Relaxed structures from a DFT study of interstitial P at the Σ3 (111)[1-10] symmetric tilt grain boundary in bcc W; one P atom per 0.17 nm² of boundary, pulled along its normal at 0 K with the lateral lattice held, 30-site bicrystal 4.5 Å across at its narrowest with boundaries 14 Å apart

They can include metastable forms, forms that only their symmetry keeps from distorting, and reference structures, such as a clean host or a free molecule. Many lattices were held, and may come from another functional. Learned potentials proposed many of the starting structures, and made any amorphous part.

A periodic cell (2 P and 30 W atoms), relaxed in r2SCAN with the lattice held, which leaves a compressive stress of 15.5 GPa along z:
32
Lattice="4.4875 0 0 2.2437 3.8862 0 0 0 28.1967" pbc="T T T"
W 2.266 3.173 0.384
W 4.656 1.957 1.356
W 2.365 0.662 2.103
W 2.403 3.236 3.058
W 4.643 1.944 3.963
W 2.402 0.647 4.821
W 2.4 3.241 5.72
W 4.644 1.944 6.616
W 2.4 0.647 7.512
W 2.401 3.241 8.411
W 4.643 1.944 9.269
W 2.403 0.652 10.174
W 2.365 3.227 11.13
W 4.656 1.932 11.875
W 2.266 0.717 12.848
P 3.365 2.717 13.665
W 4.461 0.716 14.482
W 2.071 1.933 15.454
W 4.362 3.228 16.2
W 4.324 0.654 17.156
W 2.084 1.946 18.06
W 4.326 3.243 18.919
W 4.327 0.649 19.818
W 2.084 1.946 20.714
W 4.327 3.243 21.61
W 4.326 0.648 22.509
W 2.085 1.946 23.367
W 4.325 3.237 24.272
W 4.362 0.662 25.227
W 2.072 1.957 25.974
W 4.462 3.173 26.946
P 3.363 1.173 27.764

A periodic cell (2 P and 30 W atoms), relaxed in r2SCAN with the lattice held, which leaves a compressive stress of 2.4 GPa along z:
32
Lattice="4.4875 0 0 2.2437 3.8862 0 0 0 29.0426" pbc="T T T"
W 2.228 3.156 0.425
W 4.619 1.955 1.41
W 2.328 0.65 2.223
W 2.366 3.235 3.167
W 4.602 1.938 4.094
W 2.362 0.643 4.981
W 2.36 3.236 5.896
W 4.606 1.94 6.813
W 2.361 0.644 7.731
W 2.363 3.237 8.646
W 4.603 1.942 9.533
W 2.368 0.646 10.46
W 2.331 3.231 11.403
W 4.622 1.927 12.217
W 2.23 0.726 13.201
P 3.367 2.69 14.076
W 4.501 0.724 14.948
W 2.108 1.928 15.931
W 4.4 3.233 16.745
W 4.362 0.648 17.689
W 2.126 1.945 18.616
W 4.366 3.24 19.503
W 4.367 0.648 20.418
W 2.121 1.944 21.335
W 4.366 3.24 22.252
W 4.364 0.647 23.167
W 2.124 1.942 24.054
W 4.359 3.238 24.981
W 4.397 0.653 25.925
W 2.106 1.957 26.739
W 4.498 3.159 27.722
P 3.366 1.193 28.593

A periodic cell (2 P and 30 W atoms), relaxed in r2SCAN with the lattice held, which leaves a tensile stress of 7.7 GPa along z:
32
Lattice="4.4875 0 0 2.2437 3.8862 0 0 0 29.8885" pbc="T T T"
W 2.181 3.157 0.47
W 4.576 1.968 1.468
W 2.28 0.653 2.346
W 2.317 3.247 3.282
W 4.547 1.947 4.23
W 2.309 0.653 5.141
W 2.305 3.245 6.075
W 4.553 1.949 7.01
W 2.305 0.653 7.945
W 2.308 3.245 8.879
W 4.547 1.951 9.79
W 2.317 0.65 10.738
W 2.28 3.244 11.674
W 4.576 1.929 12.552
W 2.181 0.739 13.549
P 3.362 2.662 14.48
W 4.549 0.741 15.414
W 2.154 1.931 16.412
W 4.45 3.245 17.29
W 4.413 0.652 18.226
W 2.183 1.952 19.174
W 4.422 3.246 20.085
W 4.425 0.654 21.018
W 2.178 1.95 21.954
W 4.425 3.246 22.889
W 4.422 0.654 23.823
W 2.183 1.948 24.734
W 4.413 3.248 25.682
W 4.45 0.655 26.618
W 2.154 1.97 27.496
W 4.55 3.16 28.493
P 3.37 1.236 29.424

A periodic cell (2 P and 30 W atoms), relaxed in r2SCAN with the lattice held, which leaves a tensile stress of 16.4 GPa along z:
32
Lattice="4.4875 0 0 2.2437 3.8862 0 0 0 30.7344" pbc="T T T"
W 2.133 3.159 0.521
W 4.528 1.975 1.531
W 2.227 0.654 2.467
W 2.264 3.253 3.399
W 4.491 1.951 4.368
W 2.253 0.657 5.3
W 2.249 3.248 6.253
W 4.497 1.952 7.206
W 2.248 0.655 8.158
W 2.252 3.246 9.111
W 4.49 1.952 10.043
W 2.263 0.65 11.013
W 2.225 3.249 11.944
W 4.527 1.928 12.881
W 2.131 0.743 13.891
P 3.366 2.626 14.889
W 4.602 0.744 15.888
W 2.206 1.927 16.899
W 4.508 3.248 17.835
W 4.471 0.649 18.766
W 2.244 1.952 19.736
W 4.482 3.246 20.668
W 4.486 0.655 21.621
W 2.237 1.951 22.573
W 4.486 3.247 23.526
W 4.482 0.656 24.478
W 2.244 1.95 25.411
W 4.471 3.252 26.38
W 4.509 0.653 27.311
W 2.207 1.974 28.248
W 4.603 3.159 29.258
P 3.369 1.276 30.256

A periodic cell (2 P and 30 W atoms), relaxed in r2SCAN with the lattice held, which leaves a tensile stress of 22.5 GPa along z:
32
Lattice="4.4875 0 0 2.2437 3.8862 0 0 0 31.5803" pbc="T T T"
W 2.067 3.17 0.615
W 4.451 1.973 1.61
W 2.146 0.649 2.602
W 2.182 3.251 3.523
W 4.41 1.949 4.515
W 2.171 0.655 5.463
W 2.167 3.245 6.435
W 4.416 1.949 7.401
W 2.168 0.652 8.367
W 2.172 3.243 9.339
W 4.41 1.949 10.287
W 2.183 0.647 11.28
W 2.146 3.249 12.2
W 4.451 1.924 13.192
W 2.067 0.727 14.187
P 3.369 2.576 15.295
W 4.674 0.728 16.405
W 2.29 1.925 17.4
W 4.595 3.249 18.392
W 4.558 0.647 19.313
W 2.331 1.949 20.306
W 4.569 3.243 21.254
W 4.573 0.652 22.225
W 2.325 1.948 23.191
W 4.574 3.244 24.157
W 4.57 0.654 25.129
W 2.331 1.948 26.077
W 4.559 3.25 27.07
W 4.595 0.648 27.99
W 2.29 1.972 28.982
W 4.674 3.17 29.977
P 3.37 1.321 31.086

A periodic cell (2 P and 30 W atoms), relaxed in r2SCAN with the lattice held, which leaves a tensile stress of 22.7 GPa along z:
32
Lattice="4.4875 0 0 2.2437 3.8862 0 0 0 31.7918" pbc="T T T"
W 2.027 3.185 0.677
W 4.395 1.972 1.643
W 2.096 0.65 2.646
W 2.129 3.252 3.557
W 4.36 1.952 4.555
W 2.119 0.657 5.503
W 2.116 3.248 6.476
W 4.364 1.951 7.442
W 2.116 0.655 8.408
W 2.118 3.245 9.381
W 4.359 1.95 10.329
W 2.128 0.65 11.328
W 2.095 3.252 12.238
W 4.393 1.929 13.241
W 2.026 0.714 14.207
P 3.372 2.554 15.391
W 4.717 0.712 16.575
W 2.35 1.926 17.541
W 4.648 3.249 18.544
W 4.615 0.646 19.454
W 2.384 1.946 20.453
W 4.625 3.241 21.401
W 4.627 0.65 22.374
W 2.38 1.947 23.34
W 4.628 3.243 24.307
W 4.625 0.653 25.279
W 2.384 1.948 26.227
W 4.615 3.248 27.226
W 4.648 0.646 28.136
W 2.349 1.969 29.139
W 4.717 3.183 30.107
P 3.369 1.344 31.289

A periodic cell (2 P and 30 W atoms), relaxed in PBEsol with the lattice held, which leaves a compressive stress of 17.5 GPa along z:
32
Lattice="4.4637 0 0 2.2319 3.8657 0 0 0 28.0475" pbc="T T T"
P 2.693 0.78 0.222
W 4.126 2.449 1.272
W 1.727 1.19 2.259
W 6.226 3.728 2.973
W 3.989 2.446 3.93
W 1.775 1.14 4.83
W 6.239 3.704 5.677
W 4.019 2.395 6.567
W 1.794 1.092 7.465
W 6.266 3.654 8.347
W 4.044 2.347 9.228
W 1.818 1.045 10.099
W 6.291 3.601 10.998
W 4.063 2.321 11.9
W 1.866 0.983 12.702
W 6.288 3.599 13.694
P 4.671 1.917 14.248
W 2.508 1.515 15.296
W 4.796 2.963 16.283
W 0.349 0.335 16.996
W 2.577 1.631 17.953
W 4.815 2.897 18.853
W 0.362 0.313 19.7
W 2.606 1.58 20.59
W 4.847 2.855 21.489
W 0.392 0.264 22.371
W 2.634 1.534 23.252
W 4.874 2.811 24.123
W 0.424 0.215 25.022
W 2.647 1.504 25.923
W 4.905 2.738 26.726
W 0.428 0.215 27.718

A periodic cell (2 P and 30 W atoms), relaxed in PBEsol with the lattice held, which leaves a compressive stress of 2.0 GPa along z:
32
Lattice="4.4637 0 0 2.2319 3.8657 0 0 0 28.8889" pbc="T T T"
P 2.644 0.844 0.199
W 4.15 2.462 1.322
W 1.765 1.183 2.334
W 6.263 3.727 3.105
W 4.024 2.446 4.059
W 1.808 1.146 4.979
W 6.272 3.71 5.864
W 4.049 2.407 6.768
W 1.823 1.107 7.694
W 6.293 3.672 8.598
W 4.069 2.37 9.5
W 1.841 1.071 10.399
W 6.312 3.631 11.321
W 4.08 2.349 12.227
W 1.875 1.018 13.081
W 6.306 3.627 14.084
P 4.627 1.991 14.643
W 2.473 1.494 15.767
W 4.773 2.92 16.778
W 0.322 0.297 17.549
W 2.55 1.596 18.504
W 4.784 2.864 19.423
W 0.332 0.281 20.308
W 2.572 1.554 21.213
W 4.811 2.832 22.139
W 0.355 0.243 23.042
W 2.595 1.518 23.944
W 4.834 2.799 24.843
W 0.382 0.207 25.765
W 2.608 1.499 26.672
W 4.863 2.743 27.525
W 0.388 0.21 28.529

A periodic cell (2 P and 30 W atoms), relaxed in PBEsol with the lattice held, which leaves a tensile stress of 7.7 GPa along z:
32
Lattice="4.4637 0 0 2.2319 3.8657 0 0 0 29.7303" pbc="T T T"
P 2.808 0.423 0.463
W 3.961 2.31 1.4
W 1.573 1.083 2.393
W 6.082 3.621 3.252
W 3.836 2.352 4.193
W 1.621 1.047 5.133
W 6.083 3.621 6.04
W 3.857 2.32 6.968
W 1.629 1.025 7.898
W 6.096 3.595 8.829
W 3.87 2.295 9.757
W 1.637 1.002 10.663
W 6.117 3.563 11.604
W 3.871 2.293 12.545
W 1.685 0.966 13.404
W 5.991 3.605 14.397
P 4.91 1.627 15.332
W 2.698 1.581 16.266
W 4.953 3.036 17.257
W 0.5 0.399 18.117
W 2.722 1.709 19.058
W 4.96 2.975 19.999
W 0.5 0.397 20.905
W 2.739 1.674 21.833
W 4.975 2.956 22.764
W 0.515 0.373 23.694
W 2.754 1.65 24.622
W 4.99 2.937 25.529
W 0.532 0.338 26.469
W 2.754 1.648 27.411
W 4.997 2.877 28.27
W 0.557 0.466 29.261

A periodic cell (2 P and 30 W atoms), relaxed in PBEsol with the lattice held, which leaves a tensile stress of 16.6 GPa along z:
32
Lattice="4.4637 0 0 2.2319 3.8657 0 0 0 30.5717" pbc="T T T"
P 2.781 0.396 0.474
W 3.967 2.273 1.476
W 1.582 1.05 2.472
W 6.092 3.593 3.392
W 3.842 2.326 4.327
W 1.624 1.027 5.29
W 6.085 3.605 6.218
W 3.856 2.311 7.167
W 1.626 1.021 8.116
W 6.092 3.596 9.064
W 3.863 2.302 10.013
W 1.628 1.014 10.941
W 6.106 3.581 11.904
W 3.856 2.314 12.839
W 1.671 0.991 13.758
W 5.98 3.633 14.756
P 4.94 1.64 15.76
W 2.721 1.552 16.761
W 4.972 3.007 17.758
W 0.515 0.372 18.678
W 2.737 1.688 19.612
W 4.971 2.959 20.576
W 0.508 0.385 21.504
W 2.743 1.669 22.453
W 4.975 2.955 23.401
W 0.512 0.375 24.35
W 2.747 1.658 25.298
W 4.98 2.95 26.226
W 0.517 0.355 27.19
W 2.74 1.67 28.125
W 4.978 2.901 29.044
W 0.535 0.49 30.041

A periodic cell (2 P and 30 W atoms), relaxed in PBEsol with the lattice held, which leaves a tensile stress of 23.4 GPa along z:
32
Lattice="4.4637 0 0 2.2319 3.8657 0 0 0 31.4132" pbc="T T T"
P 2.759 0.386 0.482
W 3.968 2.247 1.587
W 1.605 1.02 2.566
W 6.112 3.57 3.542
W 3.858 2.306 4.469
W 1.636 1.014 5.456
W 6.095 3.596 6.403
W 3.862 2.308 7.371
W 1.63 1.023 8.335
W 6.093 3.603 9.299
W 3.861 2.315 10.268
W 1.624 1.032 11.214
W 6.097 3.606 12.201
W 3.844 2.342 13.128
W 1.655 1.026 14.104
W 5.988 3.665 15.084
P 4.966 1.66 16.189
W 2.749 1.542 17.293
W 4.993 2.975 18.273
W 0.531 0.347 19.249
W 2.752 1.667 20.176
W 4.983 2.945 21.163
W 0.517 0.375 22.11
W 2.749 1.664 23.079
W 4.979 2.955 24.042
W 0.513 0.38 25.006
W 2.744 1.669 25.975
W 4.974 2.964 26.921
W 0.509 0.377 27.908
W 2.731 1.697 28.836
W 4.965 2.934 29.811
W 0.513 0.501 30.791

A periodic cell (2 P and 30 W atoms), relaxed in PBEsol with the lattice held, which leaves a tensile stress of 20.6 GPa along z:
32
Lattice="4.4637 0 0 2.2319 3.8657 0 0 0 32.2546" pbc="T T T"
P 2.12 0.012 0.489
W 3.999 2.128 2.346
W 1.792 0.788 3.168
W 6.25 3.374 4.114
W 4.009 2.103 5.049
W 1.765 0.838 6.027
W 6.222 3.429 6.975
W 3.984 2.154 7.924
W 1.744 0.878 8.889
W 6.2 3.473 9.839
W 3.959 2.197 10.805
W 1.72 0.925 11.734
W 6.184 3.51 12.719
W 3.929 2.262 13.647
W 1.72 0.964 14.6
W 6.041 3.633 15.588
P 4.974 1.659 16.617
W 2.753 1.597 17.645
W 4.977 3.055 18.633
W 0.51 0.452 19.587
W 2.718 1.781 20.514
W 4.943 3.073 21.499
W 0.469 0.511 22.428
W 2.694 1.814 23.395
W 4.914 3.117 24.344
W 0.444 0.554 25.309
W 2.667 1.855 26.259
W 4.89 3.156 27.206
W 0.413 0.601 28.184
W 2.634 1.906 29.12
W 4.861 3.204 30.065
W 0.428 0.58 30.888

A periodic cell (2 P and 30 W atoms), relaxed in PBEsol with the lattice held, which leaves a tensile stress of 25.6 GPa along z:
32
Lattice="4.4637 0 0 2.2319 3.8657 0 0 0 31.8339" pbc="T T T"
P 2.749 0.383 0.493
W 3.956 2.237 1.682
W 1.621 1.003 2.636
W 6.124 3.56 3.634
W 3.869 2.296 4.555
W 1.641 1.009 5.554
W 6.1 3.593 6.506
W 3.866 2.309 7.483
W 1.632 1.027 8.452
W 6.093 3.61 9.421
W 3.859 2.326 10.398
W 1.622 1.045 11.35
W 6.09 3.623 12.348
W 3.835 2.359 13.27
W 1.643 1.05 14.267
W 6.002 3.682 15.223
P 4.981 1.67 16.41
W 2.77 1.549 17.598
W 5.007 2.956 18.553
W 0.541 0.335 19.551
W 2.763 1.655 20.472
W 4.991 2.941 21.471
W 0.523 0.372 22.423
W 2.752 1.665 23.4
W 4.98 2.958 24.369
W 0.512 0.386 25.338
W 2.742 1.679 26.315
W 4.969 2.976 27.267
W 0.502 0.396 28.266
W 2.724 1.716 29.187
W 4.954 2.96 30.185
W 0.495 0.5 31.139

A periodic cell (2 P and 30 W atoms), relaxed in PBEsol with the lattice held, which leaves a tensile stress of 26.2 GPa along z:
32
Lattice="4.4637 0 0 2.2319 3.8657 0 0 0 32.0442" pbc="T T T"
P 2.742 0.382 0.497
W 3.948 2.231 1.746
W 1.633 0.99 2.682
W 6.131 3.553 3.687
W 3.876 2.288 4.604
W 1.645 1.004 5.607
W 6.103 3.591 6.561
W 3.867 2.309 7.54
W 1.632 1.028 8.511
W 6.093 3.613 9.481
W 3.857 2.332 10.46
W 1.62 1.053 11.414
W 6.085 3.634 12.417
W 3.83 2.37 13.335
W 1.633 1.067 14.339
W 6.011 3.692 15.278
P 4.987 1.678 16.52
W 2.781 1.559 17.762
W 5.014 2.946 18.701
W 0.545 0.331 19.705
W 2.768 1.652 20.623
W 4.995 2.942 21.626
W 0.526 0.374 22.58
W 2.754 1.67 23.558
W 4.981 2.965 24.529
W 0.512 0.395 25.5
W 2.74 1.69 26.479
W 4.966 2.988 27.433
W 0.499 0.412 28.436
W 2.721 1.733 29.353
W 4.948 2.984 30.357
W 0.485 0.504 31.296

A periodic cell (2 P and 30 W atoms), relaxed in RPBE with the lattice held, which leaves a compressive stress of 14.8 GPa along z:
32
Lattice="4.5238 0 0 2.2619 3.9177 0 0 0 28.4248" pbc="T T T"
W 4.085 0.201 0.363
W 4.039 2.687 1.344
W 1.806 1.405 2.141
W 4.034 0.063 3.066
W 4.042 2.658 3.983
W 1.773 1.34 4.857
W 4.039 0.016 5.76
W 4.035 2.613 6.663
W 1.772 1.287 7.557
W 6.299 3.883 8.46
W 4.031 2.559 9.364
W 1.775 1.241 10.236
W 6.29 3.836 11.152
W 4.06 2.493 12.082
W 1.768 1.211 12.872
W 6.332 3.689 13.853
P 4.033 3.326 14.53
W 2.748 1.498 15.491
W 5.17 2.691 16.476
W 0.624 0.106 17.226
W 2.896 1.356 18.185
W 5.152 2.646 19.099
W 0.631 0.02 19.96
W 2.891 1.314 20.858
W 5.152 2.6 21.785
W 2.891 3.894 22.683
W 2.887 1.268 23.544
W 5.153 2.558 24.459
W 2.878 3.809 25.416
W 2.9 1.224 26.167
W 4.999 2.418 27.152
P 1.784 0.604 28.129

A periodic cell (2 P and 30 W atoms), relaxed in RPBE with the lattice held, which leaves a compressive stress of 1.5 GPa along z:
32
Lattice="4.5238 0 0 2.2619 3.9177 0 0 0 29.2776" pbc="T T T"
W 4.129 0.177 0.399
W 4.096 2.682 1.397
W 1.858 1.396 2.252
W 4.098 0.058 3.173
W 4.105 2.656 4.113
W 1.839 1.337 5.017
W 4.105 0.015 5.94
W 4.102 2.614 6.86
W 1.84 1.29 7.786
W 6.367 3.888 8.706
W 4.1 2.567 9.629
W 1.843 1.248 10.533
W 6.359 3.845 11.473
W 4.12 2.507 12.394
W 1.833 1.221 13.249
W 6.39 3.725 14.247
P 4.095 3.211 14.888
W 2.668 1.458 15.968
W 5.087 2.679 16.979
W 0.534 0.088 17.788
W 2.811 1.345 18.741
W 5.063 2.638 19.678
W 0.544 0.013 20.57
W 2.804 1.307 21.489
W 5.066 2.595 22.434
W 2.806 3.889 23.353
W 2.802 1.264 24.246
W 5.073 2.557 25.182
W 2.796 3.814 26.135
W 2.825 1.222 26.945
W 4.93 2.445 27.955
P 1.834 0.693 29.036

A periodic cell (2 P and 30 W atoms), relaxed in RPBE with the lattice held, which leaves a tensile stress of 8.3 GPa along z:
32
Lattice="4.5238 0 0 2.2619 3.9177 0 0 0 30.1303" pbc="T T T"
W 4.058 0.325 0.469
W 4.046 2.753 1.464
W 1.802 1.461 2.349
W 4.041 0.102 3.293
W 4.048 2.695 4.254
W 1.781 1.363 5.174
W 4.048 0.031 6.124
W 4.044 2.617 7.063
W 1.783 1.287 8.005
W 6.311 3.873 8.945
W 4.044 2.541 9.894
W 1.788 1.209 10.814
W 6.306 3.802 11.775
W 4.068 2.443 12.719
W 1.788 1.151 13.604
W 6.329 3.585 14.597
P 4.047 3.382 15.437
W 2.751 1.53 16.456
W 5.167 2.725 17.481
W 0.612 0.124 18.356
W 2.89 1.369 19.301
W 5.142 2.657 20.259
W 0.622 0.02 21.173
W 2.883 1.306 22.119
W 5.146 2.581 23.074
W 2.886 3.868 24.019
W 2.883 1.23 24.933
W 5.156 2.519 25.891
W 2.878 3.764 26.837
W 2.912 1.162 27.713
W 5.021 2.353 28.736
P 1.776 0.487 29.742

A periodic cell (2 P and 30 W atoms), relaxed in RPBE with the lattice held, which leaves a tensile stress of 16.0 GPa along z:
32
Lattice="4.5238 0 0 2.2619 3.9177 0 0 0 30.983" pbc="T T T"
W 4.044 0.381 0.519
W 4.05 2.788 1.527
W 1.797 1.492 2.471
W 4.043 0.124 3.412
W 4.047 2.715 4.396
W 1.782 1.374 5.337
W 4.047 0.036 6.309
W 4.044 2.615 7.265
W 1.782 1.282 8.228
W 6.31 3.861 9.183
W 4.044 2.523 10.156
W 1.786 1.182 11.096
W 6.306 3.774 12.08
W 4.06 2.405 13.021
W 1.789 1.109 13.965
W 6.306 3.517 14.973
P 4.029 3.481 15.935
W 2.767 1.587 16.965
W 5.175 2.759 17.993
W 0.613 0.147 18.932
W 2.895 1.391 19.871
W 5.144 2.676 20.852
W 0.624 0.032 21.785
W 2.884 1.313 22.756
W 5.146 2.583 23.718
W 2.886 3.864 24.69
W 2.882 1.219 25.623
W 5.156 2.505 26.604
W 2.875 3.749 27.543
W 2.913 1.137 28.481
W 5.028 2.309 29.51
P 1.766 0.414 30.539

A periodic cell (2 P and 30 W atoms), relaxed in RPBE with the lattice held, which leaves a tensile stress of 22.0 GPa along z:
32
Lattice="4.5238 0 0 2.2619 3.9177 0 0 0 31.8358" pbc="T T T"
W 4.064 0.385 0.61
W 4.074 2.811 1.6
W 1.817 1.516 2.599
W 4.067 0.144 3.539
W 4.07 2.733 4.543
W 1.805 1.387 5.505
W 4.07 0.046 6.496
W 4.067 2.622 7.466
W 1.806 1.286 8.448
W 6.332 3.862 9.419
W 4.067 2.521 10.41
W 1.808 1.176 11.371
W 6.329 3.764 12.376
W 4.079 2.392 13.315
W 1.812 1.097 14.314
W 6.326 3.523 15.302
P 4.043 3.504 16.372
W 2.749 1.616 17.483
W 5.139 2.782 18.512
W 0.572 0.161 19.505
W 2.856 1.407 20.44
W 5.106 2.688 21.443
W 0.585 0.04 22.394
W 2.845 1.318 23.389
W 5.107 2.584 24.359
W 2.847 3.861 25.355
W 2.844 1.214 26.306
W 5.118 2.495 27.309
W 2.835 3.742 28.243
W 2.879 1.12 29.237
W 5.012 2.287 30.265
P 1.781 0.397 31.376

A periodic cell (2 P and 30 W atoms), relaxed in RPBE with the lattice held, which leaves a tensile stress of 23.4 GPa along z:
32
Lattice="4.5238 0 0 2.2619 3.9177 0 0 0 32.6885" pbc="T T T"
W 4.11 0.273 0.878
W 4.12 2.811 1.78
W 1.858 1.512 2.796
W 4.117 0.152 3.721
W 4.118 2.728 4.735
W 1.854 1.387 5.707
W 4.118 0.045 6.703
W 4.116 2.622 7.677
W 1.854 1.283 8.662
W 6.379 3.86 9.635
W 4.116 2.518 10.632
W 1.856 1.177 11.604
W 6.378 3.753 12.617
W 4.12 2.393 13.543
W 1.858 1.094 14.558
W 6.37 3.632 15.461
P 4.043 3.523 16.809
W 2.773 1.576 18.153
W 5.064 2.787 19.125
W 0.5 0.156 20.127
W 2.779 1.414 21.057
W 5.038 2.689 22.064
W 0.513 0.043 23.027
W 2.773 1.318 24.023
W 5.035 2.586 25
W 2.775 3.861 25.996
W 2.776 1.215 26.959
W 5.041 2.49 27.966
W 2.762 3.749 28.896
W 2.802 1.117 29.898
W 5.036 2.33 30.869
P 1.783 0.381 32.216
